Relaxed structures from a DFT study of these cases:
- the etch reaction Ir(s) + 2 HCl(g) + 2 PMe3(g) → IrCl2(PMe3)2(g) + H2(g) of bulk Ir (Fm-3m)
- the added Ir atom (originally bonded to 3 Ir) carrying 2 Cl and 1 PMe3 on Ir(111) with an adatom
- the reaction Ir* + 2 HCl(g) + 2 PMe3(g) → IrCl2(PMe3)2(g) + H2(g) at the added Ir atom (originally bonded to 3 Ir) on Ir(111) with an adatom
- the added Ir atom (originally bonded to 3 Ir) carrying 2 Cl and 2 PMe3 on Ir(111) with an adatom
- the reaction IrCl2(PMe3)2* → IrCl2(PMe3)2(g) at the added Ir atom (originally bonded to 3 Ir) on Ir(111) with an adatom
- the reaction IrCl2(PMe3)* + PMe3(g) → IrCl2(PMe3)2* at the added Ir atom (originally bonded to 3 Ir) on Ir(111) with an adatom

They can include metastable forms and reference structures, such as a clean host or a free molecule. Learned potentials proposed many of the starting structures, and made any amorphous part.

A slab (C3Cl2H9Ir76P), relaxed in r2SCAN+rVV10 with the first 25 atoms held:
91
Lattice="13.5546 0 0 6.7773 11.7386 0 0 0 25" pbc="T T F"
Ir 1.356 0.783 6
Ir 4.066 0.783 6
Ir 6.777 0.783 6
Ir 9.488 0.783 6
Ir 12.199 0.783 6
Ir 2.711 3.13 6
Ir 5.422 3.13 6
Ir 8.133 3.13 6
Ir 10.844 3.13 6
Ir 13.555 3.13 6
Ir 4.066 5.478 6
Ir 6.777 5.478 6
Ir 9.488 5.478 6
Ir 12.199 5.478 6
Ir 14.91 5.478 6
Ir 5.422 7.826 6
Ir 8.133 7.826 6
Ir 10.844 7.826 6
Ir 13.555 7.826 6
Ir 16.265 7.826 6
Ir 6.777 10.173 6
Ir 9.488 10.173 6
Ir 12.199 10.173 6
Ir 14.91 10.173 6
Ir 17.621 10.173 6
Ir 2.703 1.561 8.141
Ir 8.133 1.572 8.146
Ir 13.555 1.565 8.138
Ir 4.071 3.915 8.15
Ir 6.785 3.921 8.15
Ir 14.903 3.908 8.141
Ir 10.85 6.242 8.146
Ir 13.559 6.255 8.145
Ir 9.476 8.622 8.146
Ir 12.2 8.609 8.138
Ir 14.915 8.607 8.148
Ir 17.628 8.605 8.145
Ir 10.841 10.962 8.145
Ir 13.556 10.961 8.148
Ir 5.422 1.57 8.153
Ir 10.843 1.57 8.151
Ir 9.491 3.927 8.185
Ir 12.173 3.922 8.196
Ir 5.433 6.263 8.15
Ir 8.133 6.261 8.168
Ir 16.269 6.258 8.153
Ir 6.791 8.603 8.185
Ir 8.128 10.928 8.196
Ir 16.267 10.957 8.152
Ir 18.981 10.953 8.151
Ir 2.731 0.02 10.308
Ir 5.423 0.007 10.3
Ir 10.845 0.001 10.306
Ir 13.533 0.022 10.309
Ir 4.054 2.334 10.304
Ir 6.771 2.344 10.303
Ir 9.482 2.328 10.306
Ir 12.207 2.318 10.31
Ir 14.904 2.344 10.301
Ir 5.386 4.674 10.297
Ir 13.582 4.703 10.308
Ir 16.247 4.691 10.303
Ir 14.917 7.041 10.301
Ir 17.614 7.04 10.302
Ir 9.63 7.125 10.267
Ir 12.236 7.055 10.292
Ir 10.873 9.417 10.292
Ir 13.572 9.401 10.294
Ir 16.26 9.397 10.298
Ir 18.956 9.395 10.306
Ir 14.913 11.731 10.298
Ir 8.105 4.59 10.353
Ir 10.843 4.707 10.402
Ir 6.672 7.072 10.354
Ir 8.142 9.385 10.403
Ir 8.155 6.273 12.173
Cl 10.416 5.105 12.774
Cl 8.273 8.814 12.774
H 6.264 3.454 13.372
H 4.767 5.901 13.351
P 7.051 5.623 14.041
H 7.85 3.359 14.148
H 5.401 7.37 14.104
C 6.866 3.826 14.204
C 5.368 6.282 14.18
H 4.914 5.988 15.129
H 6.384 3.571 15.151
H 8.877 5.716 15.604
C 7.873 6.14 15.576
H 7.956 7.227 15.588
H 7.311 5.806 16.451

A slab (C3Cl2H9Ir76P), relaxed in r2SCAN+rVV10 with the first 25 atoms held:
91
Lattice="13.5546 0 0 6.7773 11.7386 0 0 0 25" pbc="T T F"
Ir 1.356 0.783 6
Ir 4.066 0.783 6
Ir 6.777 0.783 6
Ir 9.488 0.783 6
Ir 12.199 0.783 6
Ir 2.711 3.13 6
Ir 5.422 3.13 6
Ir 8.133 3.13 6
Ir 10.844 3.13 6
Ir 13.555 3.13 6
Ir 4.066 5.478 6
Ir 6.777 5.478 6
Ir 9.488 5.478 6
Ir 12.199 5.478 6
Ir 14.91 5.478 6
Ir 5.422 7.826 6
Ir 8.133 7.826 6
Ir 10.844 7.826 6
Ir 13.555 7.826 6
Ir 16.265 7.826 6
Ir 6.777 10.173 6
Ir 9.488 10.173 6
Ir 12.199 10.173 6
Ir 14.91 10.173 6
Ir 17.621 10.173 6
Ir 5.424 1.569 8.143
Ir 8.132 1.57 8.145
Ir 10.845 1.57 8.143
Ir 13.558 1.568 8.136
Ir 4.077 3.914 8.137
Ir 14.909 3.909 8.137
Ir 16.269 6.26 8.144
Ir 9.486 8.597 8.137
Ir 12.192 8.604 8.146
Ir 17.625 8.605 8.147
Ir 8.135 10.947 8.146
Ir 18.978 10.954 8.143
Ir 2.714 1.561 8.151
Ir 6.794 3.925 8.174
Ir 9.485 3.925 8.182
Ir 12.187 3.918 8.17
Ir 5.439 6.266 8.17
Ir 8.136 6.263 8.19
Ir 10.83 6.251 8.181
Ir 13.546 6.258 8.152
Ir 6.783 8.595 8.168
Ir 14.909 8.608 8.152
Ir 10.843 10.951 8.154
Ir 13.553 10.956 8.151
Ir 16.264 10.954 8.152
Ir 2.711 0.003 10.301
Ir 10.845 0.004 10.299
Ir 1.358 2.345 10.299
Ir 4.062 2.341 10.298
Ir 6.773 2.334 10.304
Ir 9.486 2.306 10.294
Ir 12.22 2.314 10.295
Ir 2.714 4.692 10.293
Ir 5.393 4.671 10.298
Ir 10.887 4.687 10.349
Ir 13.592 4.691 10.295
Ir 14.908 7.04 10.301
Ir 17.592 7.047 10.297
Ir 12.22 7.067 10.302
Ir 8.15 9.41 10.297
Ir 10.843 9.382 10.301
Ir 13.555 9.393 10.298
Ir 16.266 9.389 10.301
Ir 18.957 9.412 10.294
Ir 6.782 11.736 10.297
Ir 12.2 11.736 10.301
Ir 14.904 11.735 10.301
Ir 8.121 4.678 10.373
Ir 6.75 7.071 10.356
Ir 9.505 7.06 10.374
Cl 10.784 4.629 12.731
Ir 8.698 5.624 12.681
Cl 6.821 6.971 12.737
H 8.337 2.114 13.136
H 5.814 3.588 13.122
C 8.53 2.53 14.129
C 6.073 3.966 14.115
P 7.867 4.217 14.202
H 9.607 2.538 14.292
H 5.549 4.909 14.267
H 8.046 1.904 14.881
H 5.759 3.241 14.868
C 8.151 4.723 15.93
H 9.223 4.808 16.112
H 7.691 5.696 16.104
H 7.725 3.994 16.622

A slab (C3Cl2H9Ir76P), relaxed in r2SCAN+rVV10 with the first 25 atoms held:
91
Lattice="13.5546 0 0 6.7773 11.7386 0 0 0 25" pbc="T T F"
Ir 1.356 0.783 6
Ir 4.066 0.783 6
Ir 6.777 0.783 6
Ir 9.488 0.783 6
Ir 12.199 0.783 6
Ir 2.711 3.13 6
Ir 5.422 3.13 6
Ir 8.133 3.13 6
Ir 10.844 3.13 6
Ir 13.555 3.13 6
Ir 4.066 5.478 6
Ir 6.777 5.478 6
Ir 9.488 5.478 6
Ir 12.199 5.478 6
Ir 14.91 5.478 6
Ir 5.422 7.826 6
Ir 8.133 7.826 6
Ir 10.844 7.826 6
Ir 13.555 7.826 6
Ir 16.265 7.826 6
Ir 6.777 10.173 6
Ir 9.488 10.173 6
Ir 12.199 10.173 6
Ir 14.91 10.173 6
Ir 17.621 10.173 6
Ir 5.424 1.568 8.143
Ir 8.129 1.562 8.147
Ir 10.847 1.562 8.147
Ir 13.553 1.569 8.143
Ir 4.076 3.915 8.138
Ir 14.9 3.915 8.138
Ir 16.265 6.259 8.149
Ir 9.488 8.622 8.111
Ir 8.129 10.948 8.145
Ir 10.847 10.948 8.145
Ir 13.553 10.947 8.15
Ir 18.978 10.947 8.15
Ir 2.711 1.563 8.15
Ir 6.79 3.921 8.171
Ir 9.488 3.914 8.151
Ir 12.186 3.921 8.171
Ir 5.44 6.266 8.179
Ir 8.132 6.263 8.152
Ir 10.845 6.263 8.152
Ir 13.537 6.266 8.179
Ir 6.777 8.585 8.192
Ir 12.199 8.585 8.192
Ir 14.906 8.602 8.153
Ir 17.625 8.602 8.153
Ir 16.266 10.951 8.157
Ir 2.711 0.003 10.3
Ir 5.425 -0.001 10.299
Ir 13.551 -0.001 10.299
Ir 1.359 2.341 10.298
Ir 4.063 2.341 10.298
Ir 6.771 2.337 10.304
Ir 9.489 2.307 10.295
Ir 12.206 2.337 10.305
Ir 2.711 4.687 10.297
Ir 5.398 4.669 10.302
Ir 8.169 4.667 10.327
Ir 10.807 4.667 10.327
Ir 13.578 4.669 10.302
Ir 14.928 7.041 10.309
Ir 17.603 7.041 10.309
Ir 9.488 7.084 10.269
Ir 8.15 9.406 10.297
Ir 10.826 9.406 10.296
Ir 13.568 9.398 10.307
Ir 16.265 9.385 10.307
Ir 18.963 9.398 10.307
Ir 14.902 11.731 10.303
Ir 17.629 11.731 10.304
Ir 6.778 7.03 10.391
Ir 12.198 7.03 10.39
Ir 9.489 5.737 12.469
Cl 7.287 6.475 12.738
Cl 11.691 6.481 12.737
H 8.131 2.433 13.161
H 10.962 2.502 13.195
C 8.086 3.029 14.076
C 10.947 3.086 14.119
H 7.152 3.592 14.066
P 9.494 4.175 14.104
H 11.857 3.686 14.155
H 8.109 2.365 14.943
H 10.916 2.409 14.977
C 9.452 4.859 15.793
H 8.552 5.462 15.915
H 10.32 5.502 15.943
H 9.458 4.061 16.54

A slab (C6Cl2H18Ir76P2), relaxed in r2SCAN+rVV10 with the first 25 atoms held:
104
Lattice="13.5546 0 0 6.7773 11.7386 0 0 0 25" pbc="T T F"
Ir 1.356 0.783 6
Ir 4.066 0.783 6
Ir 6.777 0.783 6
Ir 9.488 0.783 6
Ir 12.199 0.783 6
Ir 2.711 3.13 6
Ir 5.422 3.13 6
Ir 8.133 3.13 6
Ir 10.844 3.13 6
Ir 13.555 3.13 6
Ir 4.066 5.478 6
Ir 6.777 5.478 6
Ir 9.488 5.478 6
Ir 12.199 5.478 6
Ir 14.91 5.478 6
Ir 5.422 7.826 6
Ir 8.133 7.826 6
Ir 10.844 7.826 6
Ir 13.555 7.826 6
Ir 16.265 7.826 6
Ir 6.777 10.173 6
Ir 9.488 10.173 6
Ir 12.199 10.173 6
Ir 14.91 10.173 6
Ir 17.621 10.173 6
Ir 2.714 1.564 8.15
Ir 5.425 1.571 8.148
Ir 8.131 1.573 8.143
Ir 10.841 1.574 8.148
Ir 13.556 1.569 8.135
Ir 4.078 3.915 8.145
Ir 14.907 3.91 8.135
Ir 13.545 6.258 8.147
Ir 16.268 6.26 8.142
Ir 12.191 8.605 8.144
Ir 17.625 8.606 8.149
Ir 8.136 10.946 8.145
Ir 10.839 10.95 8.147
Ir 18.979 10.954 8.142
Ir 6.794 3.926 8.156
Ir 9.483 3.934 8.18
Ir 12.184 3.922 8.173
Ir 5.44 6.263 8.168
Ir 8.138 6.258 8.211
Ir 10.823 6.255 8.181
Ir 6.783 8.591 8.168
Ir 9.485 8.587 8.154
Ir 14.909 8.61 8.152
Ir 13.552 10.957 8.152
Ir 16.265 10.957 8.152
Ir 2.714 0.005 10.299
Ir 5.421 0.001 10.301
Ir 10.845 0.007 10.3
Ir 1.356 2.347 10.298
Ir 4.063 2.344 10.3
Ir 6.778 2.341 10.301
Ir 9.479 2.318 10.296
Ir 12.219 2.317 10.296
Ir 2.714 4.693 10.295
Ir 5.404 4.673 10.297
Ir 13.592 4.693 10.295
Ir 14.904 7.04 10.299
Ir 17.59 7.048 10.294
Ir 12.221 7.065 10.297
Ir 8.146 9.417 10.297
Ir 10.847 9.393 10.3
Ir 13.556 9.396 10.298
Ir 16.267 9.39 10.299
Ir 18.956 9.417 10.294
Ir 6.78 11.737 10.296
Ir 14.905 11.736 10.299
Ir 8.126 4.689 10.402
Ir 10.873 4.679 10.354
Ir 6.749 7.06 10.362
Ir 9.49 7.054 10.403
Cl 10.849 4.69 12.722
Cl 6.787 7.042 12.724
Ir 8.817 5.867 12.79
H 8.492 2.286 12.886
H 5.876 3.792 12.887
H 11.74 7.983 12.863
H 9.095 9.447 12.906
C 8.567 2.586 13.935
C 6.098 4.016 13.934
C 11.536 7.738 13.909
C 9.052 9.141 13.955
P 7.888 4.26 14.144
P 9.752 7.473 14.141
H 9.618 2.566 14.221
H 5.558 4.921 14.211
H 12.088 6.832 14.161
H 8.009 9.152 14.271
H 8.004 1.88 14.549
H 11.872 8.563 14.541
H 5.763 3.183 14.556
H 9.626 9.85 14.555
C 7.983 4.426 15.964
C 9.688 7.289 15.961
H 9.022 4.455 16.29
H 7.483 5.337 16.29
H 10.196 6.376 16.266
H 8.655 7.255 16.305
H 7.491 3.569 16.429
H 10.187 8.143 16.425

A slab (C6Cl2H18Ir76P2), relaxed in r2SCAN+rVV10 with the first 25 atoms held:
104
Lattice="13.5546 0 0 6.7773 11.7386 0 0 0 25" pbc="T T F"
Ir 1.356 0.783 6
Ir 4.066 0.783 6
Ir 6.777 0.783 6
Ir 9.488 0.783 6
Ir 12.199 0.783 6
Ir 2.711 3.13 6
Ir 5.422 3.13 6
Ir 8.133 3.13 6
Ir 10.844 3.13 6
Ir 13.555 3.13 6
Ir 4.066 5.478 6
Ir 6.777 5.478 6
Ir 9.488 5.478 6
Ir 12.199 5.478 6
Ir 14.91 5.478 6
Ir 5.422 7.826 6
Ir 8.133 7.826 6
Ir 10.844 7.826 6
Ir 13.555 7.826 6
Ir 16.265 7.826 6
Ir 6.777 10.173 6
Ir 9.488 10.173 6
Ir 12.199 10.173 6
Ir 14.91 10.173 6
Ir 17.621 10.173 6
Ir 2.707 1.565 8.135
Ir 5.422 1.568 8.143
Ir 8.133 1.571 8.148
Ir 10.844 1.567 8.143
Ir 13.558 1.565 8.136
Ir 4.074 3.921 8.144
Ir 12.191 3.921 8.147
Ir 14.909 3.917 8.15
Ir 13.548 6.261 8.148
Ir 16.273 6.26 8.147
Ir 12.193 8.604 8.143
Ir 17.628 8.604 8.144
Ir 10.837 10.95 8.147
Ir 6.789 3.927 8.167
Ir 9.478 3.927 8.171
Ir 5.441 6.268 8.154
Ir 8.132 6.267 8.208
Ir 10.825 6.267 8.153
Ir 6.792 8.596 8.181
Ir 9.473 8.594 8.18
Ir 14.911 8.606 8.153
Ir 8.132 10.939 8.171
Ir 18.984 10.949 8.15
Ir 13.555 10.955 8.15
Ir 16.265 10.955 8.153
Ir 2.728 0.033 10.295
Ir 8.132 0.003 10.3
Ir 13.539 0.033 10.297
Ir 1.356 2.349 10.299
Ir 6.766 2.318 10.294
Ir 9.499 2.316 10.295
Ir 4.065 2.353 10.295
Ir 12.199 2.352 10.295
Ir 5.395 4.691 10.294
Ir 10.872 4.696 10.301
Ir 13.56 4.695 10.301
Ir 16.261 4.693 10.299
Ir 12.203 7.044 10.299
Ir 14.91 7.043 10.301
Ir 17.616 7.051 10.299
Ir 10.874 9.399 10.294
Ir 13.559 9.389 10.298
Ir 16.264 9.387 10.301
Ir 18.944 9.395 10.301
Ir 12.193 11.734 10.299
Ir 17.628 11.735 10.3
Ir 8.132 4.663 10.361
Ir 6.772 7.04 10.397
Ir 9.496 7.04 10.397
Ir 8.134 9.425 10.35
Cl 8.138 4.699 12.73
Cl 8.136 9.401 12.721
Ir 8.135 7.05 12.783
H 4.404 6.821 12.902
H 11.865 7.143 12.925
H 5.078 5.218 13.209
H 11.273 8.788 13.182
C 4.861 6.186 13.666
C 11.438 7.823 13.667
H 5.449 9.148 14.042
H 10.73 4.917 14.186
P 6.396 6.956 14.256
P 9.862 7.151 14.271
H 4.159 6.051 14.494
H 12.141 7.944 14.496
C 5.797 8.552 14.888
C 10.388 5.567 14.994
H 9.469 9.266 15.34
H 6.845 4.916 15.442
H 6.596 9.103 15.383
H 9.56 5.071 15.499
H 4.971 8.395 15.583
H 11.206 5.728 15.699
C 9.599 8.247 15.71
C 6.676 5.947 15.756
H 7.543 6.282 16.321
H 8.712 7.972 16.277
H 5.795 5.978 16.401
H 10.468 8.221 16.37

A slab (C6Cl2H18Ir76P2), relaxed in r2SCAN+rVV10 with the first 25 atoms held:
104
Lattice="13.5546 0 0 6.7773 11.7386 0 0 0 25" pbc="T T F"
Ir 1.356 0.783 6
Ir 4.066 0.783 6
Ir 6.777 0.783 6
Ir 9.488 0.783 6
Ir 12.199 0.783 6
Ir 2.711 3.13 6
Ir 5.422 3.13 6
Ir 8.133 3.13 6
Ir 10.844 3.13 6
Ir 13.555 3.13 6
Ir 4.066 5.478 6
Ir 6.777 5.478 6
Ir 9.488 5.478 6
Ir 12.199 5.478 6
Ir 14.91 5.478 6
Ir 5.422 7.826 6
Ir 8.133 7.826 6
Ir 10.844 7.826 6
Ir 13.555 7.826 6
Ir 16.265 7.826 6
Ir 6.777 10.173 6
Ir 9.488 10.173 6
Ir 12.199 10.173 6
Ir 14.91 10.173 6
Ir 17.621 10.173 6
Ir 5.424 1.569 8.145
Ir 8.129 1.563 8.148
Ir 10.847 1.563 8.149
Ir 13.553 1.569 8.141
Ir 4.073 3.914 8.138
Ir 9.488 3.918 8.143
Ir 14.905 3.914 8.137
Ir 16.265 6.259 8.145
Ir 9.489 8.605 8.145
Ir 8.133 10.946 8.141
Ir 10.846 10.946 8.142
Ir 13.551 10.949 8.149
Ir 18.98 10.95 8.146
Ir 2.712 1.562 8.152
Ir 6.789 3.924 8.174
Ir 12.188 3.924 8.17
Ir 5.437 6.263 8.167
Ir 8.138 6.264 8.166
Ir 10.837 6.266 8.162
Ir 13.539 6.263 8.168
Ir 6.779 8.584 8.188
Ir 12.198 8.582 8.193
Ir 14.905 8.604 8.153
Ir 17.625 8.604 8.153
Ir 16.264 10.952 8.155
Ir 2.711 0.003 10.298
Ir 5.426 0.005 10.299
Ir 13.549 0.006 10.297
Ir 1.358 2.343 10.297
Ir 4.063 2.344 10.298
Ir 6.773 2.337 10.308
Ir 9.483 2.319 10.29
Ir 12.21 2.339 10.301
Ir 2.712 4.691 10.298
Ir 5.4 4.667 10.298
Ir 8.172 4.663 10.337
Ir 10.808 4.663 10.324
Ir 13.577 4.666 10.297
Ir 14.93 7.04 10.303
Ir 17.599 7.04 10.302
Ir 9.487 7.086 10.321
Ir 8.139 9.418 10.298
Ir 10.839 9.417 10.301
Ir 13.565 9.401 10.308
Ir 16.265 9.388 10.307
Ir 18.964 9.404 10.306
Ir 14.904 11.73 10.304
Ir 17.627 11.729 10.302
Ir 6.767 7.033 10.361
Ir 12.205 7.03 10.37
Ir 9.463 6.102 12.71
Cl 11.84 6.447 12.697
Cl 7.092 6.526 12.684
H 9.958 2.385 12.771
H 8.329 9.451 13.094
H 10.086 9.642 13.092
H 7.346 3.322 13.333
H 11.407 3.159 13.413
C 10.39 2.851 13.663
C 9.227 9.383 13.715
P 9.388 4.289 14.142
C 7.725 3.577 14.326
P 9.412 7.695 14.342
H 10.408 2.116 14.472
H 9.15 10.09 14.547
H 7.042 4.304 14.769
H 11.727 8.179 14.807
H 7.76 2.678 14.945
H 7.119 7.936 15.041
C 10.879 7.862 15.41
C 8.028 7.595 15.532
C 9.954 4.455 15.879
H 11.029 4.647 15.88
H 7.863 6.578 15.881
H 11.13 6.922 15.895
H 10.672 8.619 16.169
H 9.77 3.52 16.413
H 9.453 5.265 16.405
H 8.239 8.242 16.385

A molecule (C6Cl2H18IrP2, net moment 1 μB), relaxed in r2SCAN+rVV10:
29
C6Cl2H18IrP2
Ir -0.002 -0.001 0.003
Cl 0.926 1.69 1.233
Cl -0.932 -1.693 -1.226
P 1.728 -1.345 0.717
C 1.765 -3.066 0.137
C 1.835 -1.513 2.526
C 3.377 -0.719 0.268
H 0.852 -3.575 0.445
H 2.633 -3.586 0.545
H 1.801 -3.084 -0.951
H 2.707 -2.102 2.816
H 0.931 -1.996 2.898
H 1.899 -0.517 2.965
H 3.482 0.294 0.654
H 4.165 -1.355 0.678
H 3.467 -0.686 -0.817
P -1.73 1.344 -0.716
C -1.835 1.503 -2.526
C -3.381 0.727 -0.264
C -1.759 3.069 -0.144
H -1.91 0.506 -2.958
H -0.926 1.974 -2.9
H -2.701 2.101 -2.819
H -4.166 1.36 -0.682
H -3.487 -0.29 -0.64
H -3.473 0.705 0.822
H -1.796 3.092 0.944
H -2.625 3.59 -0.556
H -0.843 3.571 -0.454
